Relaxed structures from a DFT study of the aqueous cleavage of the Si-O bond of C8H24O4Si4 (SMILES C[Si]1(C)O[Si](C)(C)O[Si:1](C)(C)[O:2][Si](C)(C)O1, between its mapped atoms) by acid hydrolysis with H3O⁺; 3 further explicit waters

They can include metastable forms and fragments. Learned potentials proposed many of the starting structures.

The reactants' complex (8 C, 33 H, 8 O and 4 Si atoms, charge +1, singlet), relaxed in B3LYP-D4 in a continuum of water:
53
pbc="F F F"
C 0.455 -0.213 3.324
Si 1.508 -0.409 1.812
C 3.179 -1.126 2.154
O 1.717 1.041 1.059
Si 0.898 2.337 0.453
C 0.148 3.329 1.825
C 2.066 3.318 -0.595
O -0.356 1.729 -0.46
Si -0.639 0.925 -1.886
C 0.571 1.434 -3.191
C -2.394 1.236 -2.375
O -0.462 -0.698 -1.56
Si 0.671 -1.707 -0.874
C 0.107 -3.447 -1.135
C 2.345 -1.352 -1.583
O 0.682 -1.409 0.762
O -2.98 -1.934 -1.622
O -3.258 -1.344 0.866
O -1.434 -2.748 1.98
O -2.548 1.095 1.222
H 0.332 -1.177 3.845
H -0.543 0.167 3.059
H 0.921 0.498 4.024
H 3.769 -1.207 1.228
H 3.735 -0.493 2.865
H 3.085 -2.133 2.593
H -0.512 2.711 2.453
H 0.94 3.748 2.468
H -0.442 4.167 1.42
H 2.569 2.684 -1.341
H 2.838 3.781 0.041
H 1.533 4.123 -1.126
H 0.354 0.893 -4.127
H 1.608 1.212 -2.899
H 0.492 2.514 -3.393
H -2.649 0.676 -3.289
H -2.535 2.31 -2.582
H -3.097 0.943 -1.581
H 0.838 -4.151 -0.704
H -0.869 -3.631 -0.662
H 0.016 -3.664 -2.212
H 2.338 -1.495 -2.676
H 3.094 -2.035 -1.151
H 2.663 -0.319 -1.375
H -2.884 -2.893 -1.729
H -2.077 -1.568 -1.754
H -3.193 -1.589 -0.128
H -2.552 -1.912 1.356
H -2.984 -0.36 0.973
H -0.62 -2.326 1.618
H -1.389 -2.612 2.94
H -3.258 1.723 1.021
H -1.796 1.361 0.648

The products' complex (8 C, 33 H, 8 O and 4 Si atoms, charge +1, singlet), relaxed in B3LYP-D4 in a continuum of water:
53
pbc="F F F"
C -0.191 -2.689 2.706
Si -0.225 -1.042 1.862
C -0.642 0.362 2.999
O 1.276 -0.806 1.177
Si 2.353 0.454 1.006
C 3.083 0.876 2.653
C 3.62 -0.053 -0.248
O 1.501 1.755 0.464
Si 0.789 2.392 -0.88
C -0.571 3.52 -0.329
C 2.084 3.183 -1.94
O -2.292 0.05 -1.577
Si -2.693 -0.658 -0.116
C -3.704 -2.18 -0.431
C -3.558 0.642 0.878
O -1.29 -1.105 0.614
O 1.492 -2.639 -0.866
O -1.528 -1.736 -3.562
O 0.896 -1.075 -2.776
O 0.134 1.147 -1.782
H 0.079 -3.488 1.996
H 0.547 -2.693 3.525
H -1.179 -2.928 3.132
H -1.643 0.211 3.432
H 0.084 0.423 3.826
H -0.64 1.324 2.465
H 3.605 0.004 3.079
H 3.813 1.696 2.553
H 2.304 1.192 3.365
H 4.373 0.744 -0.362
H 3.161 -0.232 -1.232
H 4.14 -0.973 0.063
H -0.169 4.336 0.293
H -1.088 3.968 -1.193
H -1.313 2.968 0.27
H 2.826 2.436 -2.266
H 2.616 3.97 -1.381
H 1.636 3.639 -2.837
H -3.146 -2.897 -1.055
H -3.955 -2.679 0.519
H -4.645 -1.931 -0.948
H -2.927 1.538 0.989
H -3.798 0.267 1.885
H -4.499 0.942 0.388
H 2.394 -2.989 -0.929
H -2.122 -0.566 -2.326
H -1.8 -2.653 -3.39
H -1.751 -1.569 -4.493
H 0.7 -0.155 -2.362
H 1.166 -1.721 -2.011
H 0.011 -1.394 -3.139
H 1.493 -2.047 -0.077
H -0.805 0.858 -1.629

An intermediate (8 C, 33 H, 8 O and 4 Si atoms, charge +1, singlet), relaxed in B3LYP-D4 in a continuum of water:
53
pbc="F F F"
C -2.58 -1.466 2.232
Si -0.968 -0.624 2.58
C -0.575 -0.478 4.383
O -0.998 0.882 1.896
Si 0.067 1.819 1.055
C 1.665 1.991 1.974
C -0.755 3.437 0.691
O 0.411 1.019 -0.365
Si -0.436 0.328 -1.607
C 0.585 -0.239 -3.052
C -2.295 0.283 -1.513
O -0.273 -1.432 -0.781
Si 0.732 -2.102 0.424
C 0.38 -3.918 0.412
C 2.491 -1.674 0.074
O 0.271 -1.446 1.852
O 2.992 1.757 -1.338
O -1.897 -3.054 -1.983
O 1.587 3.43 -2.949
O -0.647 2.138 -2.512
H -2.591 -2.476 2.672
H -2.744 -1.561 1.147
H -3.421 -0.896 2.659
H -0.522 -1.472 4.856
H -1.351 0.108 4.902
H 0.393 0.028 4.53
H 1.487 2.431 2.968
H 2.148 1.011 2.11
H 2.363 2.648 1.43
H -1.716 3.287 0.173
H -0.112 4.063 0.053
H -0.953 3.987 1.626
H 0.053 -1.057 -3.566
H 0.796 0.551 -3.784
H 1.538 -0.653 -2.688
H -2.671 -0.551 -0.907
H -2.678 1.221 -1.083
H -2.712 0.195 -2.53
H 0.984 -4.418 1.186
H 0.632 -4.367 -0.563
H -0.682 -4.116 0.624
H 2.657 -0.589 0.107
H 3.141 -2.147 0.829
H 2.791 -2.045 -0.919
H -0.907 -2.093 -1.221
H 2.177 1.416 -0.915
H 3.483 2.182 -0.618
H -2.783 -3.015 -1.588
H -1.623 -3.981 -1.888
H 1.892 3.356 -3.866
H 2.219 2.884 -2.413
H 0.203 2.651 -2.71
H -1.25 2.767 -2.086

A reactant or product on its own (8 C, 24 H, 4 O and 4 Si atoms, singlet), relaxed in B3LYP-D4 in a continuum of water:
40
pbc="F F F"
C 1.148 -1.465 -2.537
Si -0.478 -1.231 -1.677
C -1.889 -2.091 -2.514
O -0.325 -1.808 -0.136
Si -0.747 -1.422 1.413
C -0.209 -2.813 2.513
C -2.565 -1.064 1.508
O 0.065 -0.047 1.837
Si 1.383 0.842 1.393
C 1.579 2.221 2.615
C 2.876 -0.251 1.265
O 1.089 1.478 -0.104
Si -0.165 1.811 -1.124
C -1.462 2.797 -0.237
C 0.524 2.667 -2.615
O -0.845 0.377 -1.585
H 1.414 -2.534 -2.589
H 1.106 -1.072 -3.566
H 1.952 -0.937 -1.999
H -2.02 -1.722 -3.545
H -1.708 -3.178 -2.56
H -2.829 -1.923 -1.964
H -0.729 -3.748 2.25
H 0.876 -2.983 2.42
H -0.431 -2.582 3.567
H -2.858 -0.789 2.535
H -3.152 -1.947 1.209
H -2.832 -0.23 0.84
H 1.768 1.827 3.627
H 2.425 2.87 2.336
H 0.668 2.842 2.65
H 3.096 -0.726 2.235
H 2.711 -1.047 0.522
H 3.762 0.328 0.958
H -2.313 3.015 -0.902
H -1.048 3.755 0.117
H -1.842 2.242 0.636
H 0.989 3.627 -2.339
H 1.288 2.041 -3.104
H -0.273 2.87 -3.348

A reactant or product on its own (8 C, 26 H, 5 O and 4 Si atoms, singlet), relaxed in B3LYP-D4 in a continuum of water:
43
pbc="F F F"
C 2.082 1.635 -1.181
Si 0.453 1.589 -2.057
C 0.064 3.121 -3.024
O 0.541 0.274 -3.091
O -0.775 1.307 -0.998
Si -1.228 1.554 0.572
C -1.178 3.371 0.943
C -2.906 0.804 0.811
O -0.131 0.816 1.553
Si 0.617 -0.612 1.898
C -0.512 -1.654 2.942
C 2.226 -0.219 2.729
O 0.94 -1.394 0.488
Si 0.473 -2.496 -0.646
C -1.364 -2.378 -0.904
C 1.021 -4.187 -0.116
O 1.281 -2.151 -2.05
H 2.279 0.678 -0.675
H 2.084 2.432 -0.419
H 2.904 1.834 -1.888
H 0.855 3.339 -3.76
H -0.024 3.986 -2.346
H -0.891 3.015 -3.564
H -0.184 0.139 -3.72
H -0.164 3.773 0.784
H -1.465 3.568 1.989
H -1.872 3.922 0.287
H -2.89 -0.274 0.59
H -3.647 1.281 0.149
H -3.241 0.937 1.852
H -1.463 -1.843 2.418
H -0.742 -1.151 3.896
H -0.047 -2.627 3.171
H 2.863 0.394 2.071
H 2.774 -1.143 2.976
H 2.059 0.339 3.665
H -1.642 -1.379 -1.274
H -1.704 -3.126 -1.637
H -1.903 -2.552 0.041
H 2.115 -4.223 0.017
H 0.739 -4.949 -0.86
H 0.552 -4.456 0.845
H 1.048 -1.295 -2.48
